Relaxed structures: amorphous Zn50Si30Ge20 oxide

A learned potential made each cell by melting and quenching, and DFT then relaxed it at 0 K.

A cell of the glass, with its volume free (Ge8O60Si12Zn20), relaxed in r2SCAN+rVV10:
100
Lattice="10.832 0 0 0 10.832 0 0 0 10.832" pbc="T T T"
O 9.086 0.567 0.392
O 10.607 4.663 0.487
O 5.573 6.6 0.533
Ge 7.451 10.648 0.523
Zn 6.312 2.983 0.557
O 4.422 3.388 0.601
O 2.675 9.509 0.579
O 6.314 1.094 0.864
Zn 4.256 5.283 0.98
O 8.119 6.321 1.045
Zn 9.198 7.955 1.22
O 0.229 8.477 1.306
Zn 6.026 8.259 1.565
O 0.032 2.033 1.656
O 7.702 9.348 1.69
Si 9.65 1.002 1.944
Ge 0.102 3.763 1.891
O 4.872 9.821 1.946
Si 3.259 9.775 2.083
O 6.506 3.974 2.333
Zn 8.152 4.928 2.388
O 1.804 3.774 2.602
O 3.524 5.933 2.574
Zn 5.584 0.662 2.664
O 8.364 1.562 2.711
O 2.597 0.265 2.777
O 10.326 10.635 2.808
Zn 1.084 8.016 2.942
O 0.903 6.124 2.976
O 2.948 8.542 3.113
O 9.752 4.205 3.151
Si 2.227 5.264 3.241
O 4.665 2.327 3.319
O 6.228 7.412 3.335
O 9.058 7.506 3.274
Zn 2.719 2.131 3.351
Si 5.758 3.461 3.671
Zn 4.349 7.425 3.889
Zn 9.339 9.481 4.01
Zn 1.04 10.779 4.035
Si 7.639 7.392 4.123
Zn 10.152 5.782 4.211
O 6.185 0.362 4.463
O 5.103 4.673 4.475
Zn 7.998 1.357 4.573
O 7.891 5.815 4.646
O 0.45 8.928 4.649
O 6.967 3.107 4.777
O 2.566 5.02 4.801
O 1.515 1.596 4.95
O 7.774 8.675 5.095
O 9.036 0.012 5.496
Si 4.011 5.221 5.542
O 0.191 6.415 5.701
O 4.471 6.751 5.72
Ge 7.451 4.52 5.834
Si 5.494 0.305 5.923
Si 0.682 7.897 5.955
O 4.374 9.931 5.993
O 8.972 3.758 6.197
O 4.97 1.801 6.345
O 2.259 8.073 6.324
Si 1.24 1.958 6.528
Ge 8.08 9.859 6.646
O 0.694 3.477 6.756
O 3.901 4.241 6.812
O 6.66 0.013 6.99
O 6.517 5.127 7.103
O 10.648 8.391 7.245
Ge 3.5 8.968 7.197
O 0.3 0.934 7.334
O 2.661 1.938 7.339
Si 4.081 2.719 7.323
O 7.522 8.315 7.47
Ge 10.038 3.831 7.589
Zn 6.053 6.926 7.575
Zn 0.581 9.967 7.893
O 4.365 7.8 8.224
O 2.607 10.064 8.214
O 8.918 10.17 8.277
O 9.902 5.308 8.515
Zn 10.595 7.043 8.76
O 9.498 2.744 8.895
O 4.542 2.839 8.867
Ge 8.052 8.649 9.142
Zn 9.794 0.871 9.165
Zn 2.284 0.77 9.323
Zn 3.116 6.752 9.262
O 7.183 6.954 9.408
O 1.449 7.661 9.634
O 0.592 10.492 9.867
O 3.229 5.021 9.959
O 9.494 8.149 10.011
O 6.886 9.694 9.999
Si 3.528 3.396 10.067
Zn 9.189 4.289 10.136
O 2.272 2.409 10.157
O 7.199 4.442 10.424
Si 6.987 6.05 10.729
Ge 1.104 9.021 10.733

A cell of the glass, with its volume free (Ge8O60Si12Zn20), relaxed in r2SCAN+rVV10:
100
Lattice="10.784 0 0 0 10.784 0 0 0 10.784" pbc="T T T"
O 0.458 5.159 0.146
O 8.54 7.92 0.139
Ge 10.077 6.544 0.411
Zn 4.612 10.732 0.435
Zn 0.118 3.282 0.622
O 3.847 8.974 0.567
Zn 6.766 2.626 0.709
O 3.339 3.279 0.657
Si 4.644 7.548 0.702
O 8.664 5.476 0.781
Ge 7.333 8.756 1.038
O 2.8 0.672 1.14
Zn 1.926 9.574 1.088
O 3.852 6.299 1.244
O 5.619 1.214 1.539
O 6.007 7.805 1.575
O 0.005 10.638 1.561
Si 2.87 2.168 1.742
O 10.663 7.546 1.718
Si 8.591 4.584 2.142
O 9.894 3.62 2.246
O 7.259 3.711 2.173
O 1.415 2.72 2.26
O 7.923 9.701 2.374
Ge 9.61 10.02 2.736
O 2.013 8.624 2.821
O 1.444 6.06 2.972
Zn 3.359 6.375 3
Si 5.099 1.215 3.095
Zn 0.478 1.27 3.103
O 3.794 2.212 3.086
Zn 0.655 4.418 3.162
Si 0.733 7.606 3.241
O 8.756 5.486 3.51
O 9.446 0.798 3.588
O 4.75 10.497 3.598
O 5.977 5.679 3.693
O 10.235 8.767 3.754
Zn 6.237 3.869 3.904
Zn 2.919 9.811 4.042
O 6.154 1.98 4.066
Zn 7.792 1.04 4.402
O 1.563 0.399 4.494
O 3.971 6.88 4.706
O 0.861 7.388 4.92
Si 8.982 4.994 5.03
O 10.537 4.481 5.11
Si 5.45 6.293 5.077
Zn 5.643 9.652 5.236
O 7.965 3.731 5.39
O 6.415 7.586 5.665
O 7.189 10.587 5.658
O 3.73 9.33 5.801
Zn 10.537 8.636 5.92
Si 0.958 0.656 6.002
O 2.383 4.749 5.972
O 8.66 6.174 6.045
Zn 2.392 6.986 5.979
O 0.775 2.255 6.152
O 5.605 5.097 6.175
O 10.399 10.592 6.22
Ge 0.915 3.969 6.418
Si 7.701 7.316 6.689
O 8.73 8.567 6.917
O 4.484 0.653 7.046
Zn 8.599 10.723 6.959
O 1.996 0.137 7.146
Ge 7.64 3.214 7.104
Zn 4.002 4.757 7.092
Si 3.426 10.2 7.128
O 8.784 1.916 7.334
O 3.84 6.762 7.323
O 5.963 2.736 7.379
O 1.133 8.196 7.354
O 0.377 4.352 8.021
Si 5.455 1.367 8.082
O 7.263 6.995 8.225
O 6.661 0.361 8.449
O 8.186 4.266 8.38
O 3.761 9.37 8.499
Zn 9.813 2.988 8.723
O 3.323 4.247 8.848
Ge 3.853 7.624 8.784
Zn 8.698 8.26 8.989
Ge 0.995 8.181 9.057
Zn 6.852 5.429 9.264
O 8.964 10.262 9.252
Zn 1.612 5.122 9.398
O 4.672 1.716 9.496
O 10.354 7.177 9.481
O 2.321 7.088 9.589
Si 7.609 0.228 9.778
O 5.124 7.188 9.915
O 0.087 2.088 9.996
Ge 4.31 3.423 10.013
O 1.056 9.575 10.083
Zn 10.574 0.258 10.317
O 5.895 4.087 10.296
O 7.968 1.608 10.466
O 6.673 9.974 10.678

A cell of the glass, with its volume free (Ge8O60Si12Zn20), relaxed in r2SCAN+rVV10:
100
Lattice="11.0525 0 0 0 11.0525 0 0 0 11.0525" pbc="T T T"
O 10.266 0.732 0.018
O 3.127 3.186 0.009
Zn 6.628 0.44 0.309
Si 1.705 8.404 0.408
Si 7.882 7.549 0.555
Si 0.486 11.011 0.623
O 9.15 8.54 0.84
Zn 4.845 2.77 0.933
O 6.531 8.296 1.013
O 1.8 0.784 1.098
O 3.056 8.843 1.072
Zn 1.737 2.927 1.279
O 5.238 10.721 1.415
Si 7.666 4.649 1.489
O 8.103 6.221 1.476
O 7.681 1.363 1.65
O 0.693 7.789 1.591
Zn 3.3 10.579 1.739
Ge 10.31 8.719 2.114
O 10.9 10.408 2.055
O 0.089 2.789 2.185
Ge 6.103 9.424 2.247
O 8.771 3.813 2.305
O 6.311 4.342 2.359
O 2.289 4.564 2.516
O 4.07 2.636 2.635
Zn 1.31 6.225 2.8
Si 10.251 3.942 2.937
O 10.557 5.526 2.888
O 7.488 10.185 3.04
Si 7.701 0.775 3.122
Zn 10.752 1.064 3.117
Si 3.449 3.934 3.44
O 5.261 8.54 3.486
O 9.959 8.324 3.732
O 3.655 10.514 3.777
O 4.46 5.159 3.924
O 9.068 1.017 4.015
Zn 9.137 6.559 4.001
Zn 3.344 1.273 4.124
O 6.512 1.468 4.078
Ge 6.254 4.888 4.088
O 1.29 0.806 4.228
O 7.329 6.193 4.314
O 1.86 7.114 4.349
O 10.37 3.497 4.51
Si 4.575 9.462 4.654
O 2.933 3.082 4.752
Zn 3.511 6.668 5.123
Zn 0.428 8.019 5.127
Zn 1.064 2.842 5.181
O 5.666 10.334 5.491
O 6.393 3.908 5.557
Ge 6.266 0.903 5.713
O 10.191 6.607 5.742
O 3.999 8.427 5.739
Zn 9.216 1.763 5.848
Ge 1.12 0.119 5.861
Zn 10.405 4.78 6.108
O 0.271 9.691 6.17
O 2.801 0.179 6.398
O 0.166 1.485 6.456
O 3.699 5.311 6.492
O 4.931 1.715 6.642
O 1.138 4.158 6.631
O 7.661 0.784 6.742
O 9.35 3.386 7.002
Zn 4.948 3.792 6.985
Zn 7.696 4.408 7.02
Si 2.396 4.873 7.342
Zn 9.517 7.328 7.36
Ge 3.997 0.511 7.669
Zn 4.316 8.501 7.749
O 8.029 6.129 7.754
O 8.035 8.661 7.894
O 1.727 6.1 8.105
Zn 10.703 9.792 8.109
Zn 7.164 10.373 8.109
Zn 10.654 2.492 8.165
O 2.477 8.708 8.205
O 5.14 10.361 8.167
O 3.194 3.748 8.269
O 6.427 3.688 8.335
O 5.653 7.361 8.363
O 9.99 0.386 8.532
Si 7.219 7.338 8.524
O 10.99 7.977 8.466
Si 1.518 7.563 8.743
O 3.157 1.1 9.067
Ge 2.51 2.678 9.51
O 0.798 2.761 9.581
O 8.65 2.305 9.663
Ge 7.055 3.075 9.817
Si 9.156 0.755 9.875
O 7.833 10.869 9.976
O 7.754 7.199 10.068
O 1.732 7.267 10.334
O 5.82 2.053 10.543
O 0.857 9.691 10.81
O 7.357 4.318 11.003

A cell of the glass, with its volume free (Ge8O60Si12Zn20), relaxed in r2SCAN+rVV10:
100
Lattice="10.8485 0 0 0 10.8485 0 0 0 10.8485" pbc="T T T"
O 8.73 3.115 0.183
O 5.09 6.37 0.268
O 8.162 6.829 0.348
O 0.21 7.747 0.477
O 3.377 4 0.582
Si 7.365 2.384 0.716
Ge 10.341 2.68 0.681
Ge 9.375 8.089 0.707
O 2.441 9.347 0.702
O 2.797 1.08 0.805
Si 3.582 10.486 0.814
O 7.708 0.779 0.851
O 10.688 1.059 1.318
Zn 4.093 5.617 1.679
Zn 3.526 2.622 1.774
O 10.787 3.925 1.804
Zn 1.439 8.244 1.925
Zn 7.223 6.39 1.976
O 9.094 9.069 2.129
O 7 2.865 2.219
O 2.416 6.603 2.207
O 4.421 10.41 2.222
O 5.779 5.683 3.039
Zn 0.603 0.728 3.14
O 8.843 6.724 3.151
O 3.033 4.458 3.335
O 4.007 1.912 3.406
Si 10.77 3.724 3.409
Si 2.07 5.74 3.522
O 0.493 8.652 3.53
Si 3.86 0.303 3.575
Ge 9.593 8.289 3.725
O 2.294 10.767 3.79
O 0.918 2.572 3.897
Ge 7.598 2.712 3.856
O 9.187 3.579 3.882
O 0.507 5.186 3.886
O 10.266 0.242 4.506
O 7.718 1.11 4.479
Zn 2.771 2.953 4.545
Si 5.961 5.214 4.629
Zn 8.933 5.631 4.742
O 8.348 9.322 4.69
O 6.447 3.641 4.752
O 2.22 6.655 4.849
O 4.759 10.838 4.878
Zn 1.525 9.364 5.018
Si 8.814 0.023 5.054
O 7.159 6.048 5.32
Zn 3.979 7.235 5.367
O 9.986 7.491 5.431
O 5.618 8.384 5.423
O 4.638 5.445 5.535
Zn 0.529 6.169 5.85
Zn 7.431 7.867 5.858
Si 4.709 9.632 5.947
O 3.227 8.956 5.996
O 3.253 3.133 6.333
O 9.746 4.902 6.297
O 8.762 0.075 6.725
O 0.735 9.722 6.772
Zn 3.463 4.972 7.081
Zn 10.121 8.431 7.234
O 1.572 5.429 7.309
O 2.844 0.691 7.364
O 5.22 10.06 7.427
O 0.383 1.397 7.469
Si 3.507 2.182 7.602
O 8.583 2.717 7.639
Si 1.341 0.074 7.676
O 8.244 8.037 7.653
Ge 9.519 1.275 7.792
Ge 8.987 4.43 7.784
O 5.076 2.219 8.03
Zn 6.923 9.328 8.092
O 7.486 5.035 8.469
Si 0.715 5.814 8.648
O 0.333 7.384 8.556
O 4.533 5.323 8.703
O 2.763 2.927 8.831
Zn 5.913 3.901 8.899
O 10.244 4.881 8.928
Zn 4.222 9.272 8.874
O 5.856 7.702 9.007
O 7.135 0.077 9.097
O 1.399 10.327 9.198
Zn 7.636 6.851 9.251
O 3.319 7.663 9.328
O 9.682 0.874 9.525
Zn 5.53 1.072 9.507
Si 4.66 6.717 9.601
O 1.674 5.464 9.926
Zn 1.499 8.37 9.888
Ge 2.193 3.827 10.183
O 8.924 9.186 10.227
O 0.784 2.734 10.344
Ge 8.373 10.814 10.304
O 4.552 10.476 10.354
O 6.174 2.697 10.525
Zn 1.124 0.625 10.685

A cell of the glass, with its volume free (Ge8O60Si12Zn20), relaxed in r2SCAN+rVV10:
100
Lattice="10.907 0 0 0 10.907 0 0 0 10.907" pbc="T T T"
O 0.624 0.946 0.21
Zn 4.342 1.14 0.303
O 1.901 4.124 0.344
Ge 0.772 5.492 0.35
O 10.157 8.677 0.382
O 3.346 10.396 0.542
O 8.884 2.37 0.715
Zn 5.476 7.959 0.816
Zn 1.546 2.288 1.17
O 5.86 3.964 1.303
O 10.015 5.554 1.28
O 7.332 8.516 1.332
Zn 10.785 10.49 1.253
O 1.422 6.572 1.552
O 3.788 8.081 1.64
O 1.31 9.306 1.793
Si 2.921 9.457 1.784
O 3.378 1.856 1.881
Zn 9.793 3.77 1.901
Ge 8.317 1.351 1.997
Zn 0.131 7.795 2.248
O 9.104 10.75 2.218
O 6.621 1.134 2.47
Zn 3.01 6.463 2.633
O 0.547 3.149 2.66
Si 5.524 4.433 2.814
O 4.93 5.921 2.791
Zn 7.908 9.208 3.054
O 8.775 2.616 3.266
O 3.248 10.024 3.302
Si 3.714 2.055 3.457
O 9.734 8.354 3.508
O 4.566 3.418 3.563
O 6.898 4.365 3.719
O 2.048 4.992 3.933
Si 6.258 0.735 4.035
Si 1.33 3.562 4.025
O 4.68 0.958 4.199
O 7.378 7.301 4.191
O 2.509 7.707 4.202
O 2.357 2.311 4.318
Si 7.771 3.21 4.42
Zn 5.563 6.792 4.413
O 6.97 10.286 4.498
Si 3.416 9.001 4.562
Ge 8.991 7.424 4.779
O 4.965 8.584 4.776
O 6.98 1.902 5.029
O 9.978 5.982 4.961
O 0.28 3.621 5.312
Zn 2.341 6.202 5.403
O 8.606 3.806 5.64
O 4.32 5.786 5.62
Si 9.999 4.614 5.807
O 3.095 9.651 6.042
O 8.729 8.416 6.239
Zn 6.19 9.051 6.204
O 0.311 9.321 6.211
O 9.301 0.125 6.722
Zn 7.525 0.898 6.847
Si 9.766 9.448 6.978
O 4.736 2.355 7.14
O 1.636 6.762 7.069
Ge 1.729 9.854 7.081
O 1.584 0.743 7.152
Ge 4.957 5.92 7.208
Zn 10.687 1.24 7.378
O 10.145 4.934 7.375
O 5.848 7.42 7.365
O 6.206 4.739 7.557
O 6.472 10.374 7.626
Zn 3.188 1.578 7.72
O 7.432 2.322 8.178
Ge 5.862 3.118 8.188
O 1.582 4.351 8.381
Si 2.073 5.995 8.375
O 3.69 5.777 8.494
O 9.963 9.17 8.522
O 10.3 2.592 8.611
Si 10.854 4.1 8.56
O 1.909 9.466 8.793
Zn 6.411 7.329 9.171
Ge 6.363 10.423 9.425
O 3.014 1.707 9.644
Zn 0.396 8.385 9.6
O 1.359 6.603 9.749
Zn 8.51 2.575 9.759
Zn 3.075 3.605 9.84
O 5.089 3.692 9.762
O 8.228 7.362 9.835
O 5.599 8.943 9.949
O 5.803 1.043 10.022
O 10.448 4.782 9.955
Zn 1.984 0.059 10.095
O 8.018 10.35 10.141
O 7.571 4.342 10.218
Zn 8.814 5.754 10.636
Si 6.067 4.63 10.743
O 5.711 6.194 10.682
Ge 8.442 8.791 10.861

A cell of the glass, with its volume free (Ge8O60Si12Zn20), relaxed in r2SCAN+rVV10:
100
Lattice="11.1724 0 0 0 11.1724 0 0 0 11.1724" pbc="T T T"
Zn 10.863 10.359 0.107
O 2.748 1.042 0.278
O 11.098 1.056 0.261
Ge 4.366 1.677 0.488
O 0.819 3.664 0.51
O 8.922 2.845 0.602
Ge 1.29 5.314 0.672
Zn 2.461 10.29 0.678
O 0.675 8.89 0.838
O 4.464 3.381 0.879
O 6.475 5.134 1.059
O 5.473 9.427 1.437
Zn 10.706 2.502 1.504
O 10.968 6.1 1.452
Zn 6.831 10.869 1.607
O 5.16 0.909 1.829
O 9.249 8.162 1.828
Si 5.483 4.179 1.864
Ge 10.972 7.839 1.903
O 2.24 5.446 2.121
Zn 8.218 2.328 2.322
O 2.366 10.446 2.547
O 8.198 0.434 2.67
O 6.595 7.296 2.655
O 6.426 3.183 2.81
Zn 4.293 10.732 2.813
O 3.78 7.453 2.854
O 4.651 4.979 2.973
O 9.898 3.229 3.115
Zn 10.437 5.102 3.094
Si 3.348 5.905 3.174
Ge 8.209 7.688 3.164
O 0.383 7.812 3.53
Ge 5.278 8.016 3.577
O 8.841 6.143 3.912
Si 1.893 10.909 4.031
O 5.249 9.69 4.097
O 0.541 0.547 4.23
O 8.075 8.943 4.304
O 3.243 0.64 4.404
Zn 7.912 11.164 4.412
Si 6.299 3.152 4.486
O 0.393 4.786 4.639
O 2.835 5.701 4.682
O 4.762 2.813 4.91
O 6.772 4.66 4.882
O 1.928 9.521 4.933
O 7.293 2.011 5.009
Zn 10.448 3.178 4.989
Si 0.684 8.463 5.018
O 5.233 7.189 5.131
Si 8.112 5.478 5.286
Si 1.459 5.604 5.536
Si 3.894 1.584 5.565
O 10.605 9.305 5.555
Zn 10.743 0.152 5.841
O 1.009 7.138 5.9
O 9.172 4.57 6.035
Zn 5.612 10.051 5.966
Zn 8.787 8.873 6.087
O 7.624 6.77 6.18
O 7.549 10.65 6.161
O 10.038 1.967 6.339
O 2.604 2.211 6.317
O 4.871 0.638 6.438
Si 6.024 7.109 6.528
Zn 6.733 1.31 6.84
O 1.7 4.837 6.95
O 5.997 8.574 7.227
Zn 8.656 3.219 7.322
O 5.399 5.929 7.42
O 6.674 3.268 7.455
Ge 2.412 3.387 7.604
O 10.852 11.079 7.778
O 9.123 8.943 7.992
Zn 10.842 1.819 8.14
Ge 5.53 4.356 8.185
Zn 7.338 9.658 8.236
O 3.947 3.643 8.347
O 7.096 0.454 8.538
O 1.329 2.635 8.746
Si 10.292 9.861 8.706
O 9.376 2.772 9.076
O 0.403 9.119 9.346
O 5.928 4.676 9.831
Si 6.318 0.328 9.929
O 5.889 9.879 9.876
O 9.485 10.547 9.975
O 5.054 1.331 10.077
Zn 1.624 7.981 10.158
Zn 8.895 4.15 10.394
O 8.201 5.879 10.381
Zn 9.079 1.295 10.49
O 1.797 6.156 10.463
Zn 1.382 2.11 10.596
O 5.8 7.217 10.661
Si 6.642 5.814 10.751
O 3.336 8.926 10.801
Ge 5.087 8.763 11.03
O 7.329 0.575 11.144
